Relaxed crystal structures

Y5As4Se (I4/m), relaxed in r2SCAN:
{"group": "I4/m", "cell": {"a": 9.191, "c": 5.805}, "sites": [["Y", "2b", 0, 0, 0.5], ["Y", "8h", 0.3059, 0.8977, 0], ["As", "8h", 0.3988, 0.2016, 0], ["Se", "2a", 0, 0, 0]]}

Y5Sb4Se (I4/m), relaxed in r2SCAN:
{"group": "I4/m", "cell": {"a": 9.683, "c": 6.133}, "sites": [["Y", "2b", 0, 0, 0.5], ["Y", "8h", 0.2957, 0.9003, 0], ["Sb", "8h", 0.4019, 0.2003, 0], ["Se", "2a", 0, 0, 0]]}

Y5SeS4 (I4/m), relaxed in r2SCAN:
{"group": "I4/m", "cell": {"a": 8.812, "c": 5.575}, "sites": [["Y", "2b", 0, 0, 0.5], ["Y", "8h", 0.3105, 0.8976, 0], ["S", "8h", 0.3955, 0.2013, 0], ["Se", "2a", 0, 0, 0]]}

Nb5As4Se (P-6m2), relaxed in PBEsol:
{"group": "P-6m2", "cell": {"a": 3.393, "c": 17.213}, "sites": [["Se", "1a", 0, 0, 0], ["As", "2g", 0, 0, 0.1998], ["As", "2g", 0, 0, 0.3998], ["Nb", "2h", "1/3", "2/3", 0.1005], ["Nb", "2h", "1/3", "2/3", 0.2998], ["Nb", "1d", "1/3", "2/3", 0.5]]}

Nb5SeS4 (P-6m2), relaxed in PBEsol:
{"group": "P-6m2", "cell": {"a": 3.287, "c": 16.648}, "sites": [["Se", "1a", 0, 0, 0], ["S", "2g", 0, 0, 0.2057], ["S", "2g", 0, 0, 0.4018], ["Nb", "2h", "1/3", "2/3", 0.1088], ["Nb", "2h", "1/3", "2/3", 0.3035], ["Nb", "1d", "1/3", "2/3", 0.5]]}

Th5As4Se (I4/m), relaxed in PBEsol:
{"group": "I4/m", "cell": {"a": 9.377, "c": 5.932}, "sites": [["Th", "2b", 0, 0, 0.5], ["Th", "8h", 0.3033, 0.8996, 0], ["As", "8h", 0.399, 0.2007, 0], ["Se", "2a", 0, 0, 0]]}

Ta5As4Se (P-6m2), relaxed in r2SCAN:
{"group": "P-6m2", "cell": {"a": 3.419, "c": 17.187}, "sites": [["Se", "1a", 0, 0, 0], ["As", "2g", 0, 0, 0.2001], ["As", "2g", 0, 0, 0.4], ["Ta", "2h", "1/3", "2/3", 0.1017], ["Ta", "2h", "1/3", "2/3", 0.3001], ["Ta", "1d", "1/3", "2/3", 0.5]]}

Ta5As4Se (P-6m2), relaxed in PBEsol:
{"group": "P-6m2", "cell": {"a": 3.379, "c": 17.217}, "sites": [["Se", "1a", 0, 0, 0], ["As", "2g", 0, 0, 0.2], ["As", "2g", 0, 0, 0.3999], ["Ta", "2h", "1/3", "2/3", 0.101], ["Ta", "2h", "1/3", "2/3", 0.2999], ["Ta", "1d", "1/3", "2/3", 0.5]]}

Ni5Sb4Se (P63/mmc), relaxed in r2SCAN:
{"group": "P6_3/mmc", "cell": {"a": 3.891, "c": 25.673}, "sites": [["Ni", "2a", 0, 0, 0], ["Ni", "4e", 0, 0, 0.1007], ["Ni", "4e", 0, 0, 0.2008], ["Sb", "4f", "1/3", "2/3", 0.0507], ["Sb", "4f", "1/3", "2/3", 0.6508], ["Se", "2c", "1/3", "2/3", 0.25]]}
